Relaxed crystal structures

Li2RuO3 (C2/m), relaxed in HSE06:
{"group": "C2/m", "cell": {"a": 5.08, "b": 8.781, "c": 5.115, "beta": 109.48}, "sites": [["Li", "2a", 0, 0, 0], ["Li", "2d", 0, 0.5, 0.5], ["Li", "4g", 0, 0.3375, 0], ["Ru", "4h", 0, 0.1667, 0.5], ["O", "4i", 0.2295, 0, 0.7341], ["O", "8j", 0.2478, 0.1745, 0.2689]]}

Li2RuO3 (P21/m), relaxed in r2SCAN:
{"group": "P2_1/m", "cell": {"a": 4.883, "b": 8.753, "c": 5.116, "beta": 108.32}, "sites": [["Li", "2e", 0.2551, 0.25, -0.0133], ["Li", "2e", 0.7796, 0.25, 0.5018], ["Li", "4f", 0.7716, 0.0927, 0.01], ["Ru", "4f", 0.2875, 0.074, 0.5038], ["O", "2e", 0.0512, 0.25, 0.2848], ["O", "2e", 0.5107, 0.25, 0.7309], ["O", "4f", 0.5026, 0.0847, 0.2378], ["O", "4f", 0.0072, 0.0771, 0.7246]]}
